Relaxed point defects in AgSbLi2S4 (I-42m)

Each is one defect in a periodic cell, named by the atoms that it adds and removes. Nearby atoms may have rearranged, and its site needn't be the most stable one. Unless it was free, the lattice is the bulk crystal's, which may come from another functional.

One S vacancy (Ag6Li12S23Sb6, charge +2), loosely relaxed in r2SCAN:
47
Lattice="2.8742 -8.6226 -5.4169 2.8742 8.6226 -5.4169 8.6226 -2.8742 5.4169" pbc="T T T"
Li 5.821 -2.846 -8.182
Li 8.791 -0.213 -7.807
Li 5.507 3.047 -7.787
S 4.369 -4.358 -6.927
S 4.381 1.262 -6.786
S 7.062 -1.39 -6.736
Sb 5.819 -5.671 -5.621
Ag 8.756 -2.781 -5.477
Ag 2.876 2.86 -5.403
Sb 5.725 -0.021 -5.331
Ag 8.652 2.87 -5.329
S 7.169 -4.345 -4.243
S 12.782 -4.478 -3.951
S 4.39 -1.398 -3.988
S 10.208 -1.295 -3.977
S 7.099 1.349 -3.996
S 4.42 4.409 -4.048
Li 8.618 -5.718 -2.751
Li 2.848 -0.014 -2.785
Li 5.816 2.947 -2.758
Li 5.798 -2.897 -2.746
Li 11.456 -2.908 -2.68
Li 8.631 0.007 -2.678
S 4.255 1.506 -1.516
S 10.011 -9.932 -1.367
S 7.311 -7.24 -1.351
S 4.273 -4.206 -1.361
S 9.934 -4.232 -1.393
S 7.281 -1.55 -1.426
S 1.554 -1.496 -1.385
S 9.979 1.531 -1.388
S 7.294 4.219 -1.357
Ag 11.115 5.373 -0.34
Ag 11.525 -5.716 -0.074
Ag 5.727 -0.024 -0.119
Sb 8.684 -8.578 0.048
Sb 8.602 -2.878 0.004
Sb 2.905 -2.846 0.009
Sb 8.594 2.794 0.032
S 10.071 -7.23 1.392
S 7.271 -4.192 1.444
S 9.962 -1.523 1.376
S 4.225 -1.446 1.378
S 7.186 1.473 1.365
Li 8.597 -0.011 2.63
Li 8.646 -5.737 2.7
Li 5.748 -2.814 2.708

One S vacancy (Ag6Li12S23Sb6), loosely relaxed in r2SCAN:
47
Lattice="2.8742 -8.6226 -5.4169 2.8742 8.6226 -5.4169 8.6226 -2.8742 5.4169" pbc="T T T"
Li 5.759 -2.928 -8.066
Li 8.746 -0.092 -7.967
Li 5.523 3.043 -7.862
S 4.498 -4.459 -6.798
S 7.088 -1.312 -6.841
S 4.372 1.3 -6.811
Ag 3.001 -2.931 -5.496
Ag 8.589 -2.918 -5.418
Sb 5.757 -0.002 -5.395
Ag 2.861 2.86 -5.387
Sb 5.582 -5.981 -5.233
S 7.091 -4.435 -4.073
S 10.146 -1.349 -4.054
S 12.797 -4.48 -3.969
S 4.429 -1.356 -4.013
S 7.115 1.38 -4.047
S 4.411 4.421 -4.043
Li 8.639 -5.673 -2.757
Li 5.84 -2.894 -2.765
Li 11.451 -2.901 -2.716
Li 8.629 0.01 -2.717
Li 2.965 0.067 -2.705
Li 5.754 2.9 -2.689
S 10.022 -9.92 -1.389
S 7.332 -7.241 -1.397
S 4.238 -4.165 -1.403
S 1.569 -1.47 -1.414
S 7.301 -1.523 -1.397
S 9.988 1.535 -1.401
S 4.215 1.62 -1.431
S 7.328 4.237 -1.413
S 9.995 -4.232 -1.346
Ag 11.141 5.392 -0.324
Ag 5.69 0.055 -0.142
Sb 8.642 -8.608 0.02
Ag 5.78 -5.707 0.015
Sb 8.649 -2.854 0.01
Sb 2.877 -2.834 0.009
Sb 8.583 2.822 0.002
S 10.006 -7.243 1.379
S 7.277 -4.184 1.409
S 4.231 -1.468 1.374
S 9.969 -1.521 1.436
S 7.228 1.485 1.374
Li 8.632 -5.717 2.695
Li 5.769 -2.819 2.701
Li 8.682 0.083 2.729

One S vacancy (Ag6Li12S23Sb6, charge -2), loosely relaxed in r2SCAN:
47
Lattice="2.8742 -8.6226 -5.4169 2.8742 8.6226 -5.4169 8.6226 -2.8742 5.4169" pbc="T T T"
Li 5.845 -2.989 -8.109
Li 8.701 -0.044 -8.088
Li 5.614 2.968 -8.013
S 7.075 -1.28 -6.866
S 4.482 -4.444 -6.846
S 4.391 1.296 -6.825
Ag 8.755 -2.734 -5.463
Ag 2.937 -2.998 -5.449
Sb 5.739 -0.019 -5.385
Ag 2.967 2.946 -5.406
Sb 5.613 -5.933 -5.279
Ag 8.572 2.82 -5.144
S 7.179 -4.334 -4.295
S 10.236 -1.21 -4.112
S 4.517 4.469 -4.129
S 4.393 -1.392 -4.021
S 7.03 1.291 -3.906
S 12.67 -4.599 -3.797
Li 8.476 -5.65 -2.802
Li 5.856 -3.03 -2.813
Li 11.387 -2.827 -2.749
Li 8.675 -0.042 -2.719
Li 2.867 0.073 -2.715
Li 5.713 2.964 -2.693
S 6.979 -7.005 -1.51
S 4.475 -4.514 -1.506
S 4.217 1.599 -1.466
S 9.954 -4.249 -1.402
S 7.26 -1.552 -1.421
S 9.972 1.551 -1.374
S 7.37 4.226 -1.405
S 1.451 -1.24 -1.27
S 10.278 -10.055 -1.247
Sb 8.683 -8.427 -0.208
Sb 3.045 -2.84 -0.208
Ag 5.578 -0.016 -0.077
Ag 11.025 5.257 -0.07
Sb 8.617 -2.889 -0.026
Sb 8.53 2.772 0.047
S 10.001 -1.5 1.286
S 7.289 -4.187 1.416
S 7.156 1.421 1.404
S 9.961 -7.163 1.479
S 4.282 -1.56 1.479
Li 8.699 -0.028 2.72
Li 8.682 -5.592 2.797
Li 5.924 -2.775 2.795

One S vacancy (Ag6Li12S23Sb6, charge -1, atomic moments summing to 0.7 μB), loosely relaxed in r2SCAN:
47
Lattice="2.8742 -8.6226 -5.4169 2.8742 8.6226 -5.4169 8.6226 -2.8742 5.4169" pbc="T T T"
Li 5.788 -2.956 -8.068
Li 8.695 -0.085 -8.055
Li 5.61 3.015 -7.939
S 4.466 -4.464 -6.84
S 7.085 -1.31 -6.848
S 4.405 1.317 -6.834
Ag 2.95 -2.998 -5.46
Ag 8.625 -2.865 -5.377
Sb 5.764 0.012 -5.401
Ag 2.904 2.896 -5.405
Ag 8.626 2.875 -5.409
Sb 5.583 -5.932 -5.277
S 7.064 -4.41 -4.157
S 4.419 -1.363 -4.054
S 4.446 4.421 -4.055
S 10.142 -1.343 -4.016
S 7.096 1.37 -3.999
S 12.792 -4.503 -3.914
Li 8.552 -5.664 -2.798
Li 5.829 -2.925 -2.794
Li 11.437 -2.877 -2.718
Li 2.938 0.049 -2.727
Li 8.641 -0.017 -2.711
Li 5.73 2.908 -2.661
S 7.144 -7.144 -1.545
S 10.136 -9.993 -1.372
S 9.985 -4.265 -1.382
S 4.283 -4.197 -1.401
S 7.268 -1.536 -1.401
S 4.19 1.593 -1.439
S 9.99 1.553 -1.402
S 7.332 4.239 -1.401
S 1.598 -1.428 -1.335
Ag 11.202 5.412 -0.201
Ag 5.656 0.04 -0.109
Sb 8.614 -8.545 -0.047
Sb 2.931 -2.864 -0.012
Sb 8.64 -2.885 -0.028
Sb 8.592 2.831 0.009
S 7.284 -4.209 1.392
S 4.255 -1.523 1.401
S 9.999 -1.522 1.362
S 7.23 1.497 1.375
S 10.01 -7.204 1.483
Li 8.679 -5.666 2.737
Li 5.842 -2.817 2.737
Li 8.675 0.022 2.706
